Relaxed surfaces of Zr2Ge (I4/mcm)

Miller indices refer to the conventional cell with roughly a = 6.7 Å, c = 5.4 Å. A slab's termination, or an adsorbate's site, needn't be the most stable one. Unless it was free, the lattice is the bulk crystal's, which may come from another functional.

A (112) slab (8 Ge and 16 Zr atoms), relaxed in RPBE:
24
Lattice="5.4806 0 0 0 9.5057 0 0 0 23.5809" pbc="T T F"
Zr 0.637 2.376 7.784
Ge 2.025 4.76 8.022
Ge 2.025 9.498 8.022
Zr 4.771 5.547 8.365
Zr 4.771 8.711 8.365
Zr 3.43 2.376 9.067
Zr 1.977 7.129 9.643
Zr 0.631 0.889 10.57
Zr 0.631 3.864 10.57
Ge 3.362 4.754 10.648
Ge 3.362 9.504 10.648
Zr 4.851 7.129 11.254
Zr 3.302 2.376 12.327
Ge 4.791 0.001 12.933
Ge 4.791 4.752 12.933
Zr 2.041 5.642 13.011
Zr 2.041 8.616 13.011
Zr 0.696 2.376 13.938
Zr 4.723 7.129 14.514
Zr 3.382 0.795 15.216
Zr 3.382 3.958 15.216
Ge 0.648 0.008 15.559
Ge 0.648 4.745 15.559
Zr 2.035 7.129 15.797

A (112) slab with H added as an adsorbate (16 Ge, 1 H and 32 Zr atoms), relaxed in RPBE with the first 24 atoms held:
49
Lattice="-10.9612 0 0 -5.4806 -9.5057 0 0 0 23.5809" pbc="T T F"
Zr -10.324 -7.129 6.534
Zr -4.843 -7.129 6.534
Ge -8.937 -4.745 6.772
Ge -3.456 -4.745 6.772
Ge -8.937 -0.008 6.772
Ge -3.456 -0.008 6.772
Zr -11.671 -3.958 7.115
Zr -6.19 -3.958 7.115
Zr -6.19 -0.795 7.115
Zr -0.71 -0.795 7.115
Zr -13.012 -7.129 7.817
Zr -7.531 -7.129 7.817
Zr -8.984 -2.376 8.393
Zr -3.504 -2.376 8.393
Zr -15.81 -8.616 9.32
Zr -10.33 -8.616 9.32
Zr -10.33 -5.642 9.32
Zr -4.849 -5.642 9.32
Ge -13.08 -4.752 9.398
Ge -7.599 -4.752 9.398
Ge -7.599 -0.001 9.398
Ge -2.118 -0.001 9.398
Zr -11.591 -2.376 10.004
Zr -6.11 -2.376 10.004
Zr -13.139 -7.129 11.08
Zr -7.648 -7.129 11.067
Ge -6.167 -9.504 11.678
Ge -11.66 -4.752 11.702
Ge -6.167 -4.754 11.678
Ge -6.18 -0.001 11.702
Zr -8.92 -3.865 11.754
Zr -3.441 -3.849 11.752
Zr -8.922 -0.904 11.752
Zr -3.44 -0.888 11.754
Zr -10.246 -7.129 12.638
Zr -4.788 -7.129 12.678
Zr -11.715 -2.37 13.248
Zr -6.234 -2.383 13.248
Zr -13.064 -8.658 14.023
Zr -7.573 -8.706 13.96
Zr -13.064 -5.601 14.023
Zr -7.573 -5.553 13.96
Ge -10.313 -4.752 14.275
Ge -4.831 -4.751 14.284
Ge -10.311 -0.002 14.284
Ge -4.833 -0.001 14.275
Zr -8.919 -2.382 14.544
Zr -3.438 -2.371 14.544
H -12.933 -7.129 15.339

A (112) slab with H added as an adsorbate (16 Ge, 1 H and 32 Zr atoms), relaxed in RPBE with the first 24 atoms held:
49
Lattice="-10.9612 0 0 -5.4806 -9.5057 0 0 0 23.5809" pbc="T T F"
Zr -10.324 -7.129 6.534
Zr -4.843 -7.129 6.534
Ge -8.937 -4.745 6.772
Ge -3.456 -4.745 6.772
Ge -8.937 -0.008 6.772
Ge -3.456 -0.008 6.772
Zr -11.671 -3.958 7.115
Zr -6.19 -3.958 7.115
Zr -6.19 -0.795 7.115
Zr -0.71 -0.795 7.115
Zr -13.012 -7.129 7.817
Zr -7.531 -7.129 7.817
Zr -8.984 -2.376 8.393
Zr -3.504 -2.376 8.393
Zr -15.81 -8.616 9.32
Zr -10.33 -8.616 9.32
Zr -10.33 -5.642 9.32
Zr -4.849 -5.642 9.32
Ge -13.08 -4.752 9.398
Ge -7.599 -4.752 9.398
Ge -7.599 -0.001 9.398
Ge -2.118 -0.001 9.398
Zr -11.591 -2.376 10.004
Zr -6.11 -2.376 10.004
Zr -13.139 -7.129 11.054
Zr -7.678 -7.129 11.075
Ge -11.658 -9.502 11.683
Ge -6.163 -9.484 11.69
Ge -11.658 -4.756 11.683
Ge -6.163 -4.775 11.69
Zr -8.92 -3.869 11.761
Zr -3.441 -3.86 11.768
Zr -8.922 -0.893 11.768
Zr -3.439 -0.884 11.761
Zr -10.272 -7.129 12.685
Zr -4.75 -7.129 12.81
Zr -11.72 -2.375 13.252
Zr -6.239 -2.378 13.252
Zr -13.061 -8.713 13.975
Zr -7.589 -8.712 13.968
Zr -13.061 -5.545 13.975
Zr -7.589 -5.547 13.968
Ge -10.325 -9.503 14.312
Ge -10.325 -4.755 14.312
Ge -4.855 -4.691 14.316
Ge -10.336 -0.062 14.316
H -14.293 -7.129 14.393
Zr -8.908 -2.397 14.552
Zr -3.427 -2.356 14.552

A (112) slab with S added as an adsorbate (16 Ge, 1 S and 32 Zr atoms), relaxed in RPBE with the first 24 atoms held:
49
Lattice="-10.9612 0 0 -5.4806 -9.5057 0 0 0 23.5809" pbc="T T F"
Zr -10.324 -7.129 6.534
Zr -4.843 -7.129 6.534
Ge -8.937 -4.745 6.772
Ge -3.456 -4.745 6.772
Ge -8.937 -0.008 6.772
Ge -3.456 -0.008 6.772
Zr -11.671 -3.958 7.115
Zr -6.19 -3.958 7.115
Zr -6.19 -0.795 7.115
Zr -0.71 -0.795 7.115
Zr -13.012 -7.129 7.817
Zr -7.531 -7.129 7.817
Zr -8.984 -2.376 8.393
Zr -3.504 -2.376 8.393
Zr -15.81 -8.616 9.32
Zr -10.33 -8.616 9.32
Zr -10.33 -5.642 9.32
Zr -4.849 -5.642 9.32
Ge -13.08 -4.752 9.398
Ge -7.599 -4.752 9.398
Ge -7.599 -0.001 9.398
Ge -2.118 -0.001 9.398
Zr -11.591 -2.376 10.004
Zr -6.11 -2.376 10.004
Zr -13.111 -7.144 11.061
Zr -7.651 -7.117 11.098
Ge -6.17 -9.494 11.681
Ge -11.639 -4.753 11.677
Ge -6.164 -4.736 11.717
Zr -3.426 -3.868 11.725
Zr -3.434 -0.876 11.749
Ge -6.156 -0.025 11.707
Zr -8.913 -3.841 11.751
Zr -8.914 -0.888 11.774
Zr -4.771 -7.146 12.639
Zr -10.259 -7.123 12.661
Zr -11.837 -2.355 13.204
Zr -6.269 -2.4 13.366
Zr -13.051 -5.597 13.938
Zr -13.086 -8.704 13.958
Zr -7.592 -8.716 13.975
Zr -7.565 -5.402 14.071
Ge -4.725 -4.838 14.174
Ge -10.366 -4.746 14.202
Ge -15.833 -9.472 14.288
Ge -10.326 -9.476 14.272
Zr -3.488 -2.37 14.555
Zr -9.087 -2.412 14.702
S -7.09 -3.326 15.743

A (112) slab with S added as an adsorbate (16 Ge, 1 S and 32 Zr atoms), relaxed in RPBE with the first 24 atoms held:
49
Lattice="-10.9612 0 0 -5.4806 -9.5057 0 0 0 23.5809" pbc="T T F"
Zr -10.324 -7.129 6.534
Zr -4.843 -7.129 6.534
Ge -8.937 -4.745 6.772
Ge -3.456 -4.745 6.772
Ge -8.937 -0.008 6.772
Ge -3.456 -0.008 6.772
Zr -11.671 -3.958 7.115
Zr -6.19 -3.958 7.115
Zr -6.19 -0.795 7.115
Zr -0.71 -0.795 7.115
Zr -13.012 -7.129 7.817
Zr -7.531 -7.129 7.817
Zr -8.984 -2.376 8.393
Zr -3.504 -2.376 8.393
Zr -15.81 -8.616 9.32
Zr -10.33 -8.616 9.32
Zr -10.33 -5.642 9.32
Zr -4.849 -5.642 9.32
Ge -13.08 -4.752 9.398
Ge -7.599 -4.752 9.398
Ge -7.599 -0.001 9.398
Ge -2.118 -0.001 9.398
Zr -11.591 -2.376 10.004
Zr -6.11 -2.376 10.004
Zr -13.13 -7.129 11.096
Zr -7.633 -7.129 11.072
Ge -11.661 -9.504 11.713
Ge -11.661 -4.754 11.713
Ge -6.16 -4.741 11.679
Zr -8.909 -3.861 11.746
Zr -3.435 -3.849 11.748
Zr -8.915 -0.903 11.748
Zr -3.429 -0.892 11.746
Ge -0.679 -0.012 11.679
Zr -10.239 -7.129 12.604
Zr -4.794 -7.129 12.56
Zr -11.727 -2.376 13.24
Zr -6.247 -2.376 13.24
Zr -7.58 -8.713 13.953
Zr -7.58 -5.545 13.953
Zr -13.036 -8.706 14.12
Zr -13.036 -5.552 14.12
Ge -4.856 -4.741 14.225
Ge -10.337 -0.012 14.225
Ge -10.281 -4.736 14.251
Ge -4.801 -0.017 14.251
Zr -8.927 -2.368 14.556
Zr -3.446 -2.385 14.556
S -13.068 -7.129 16
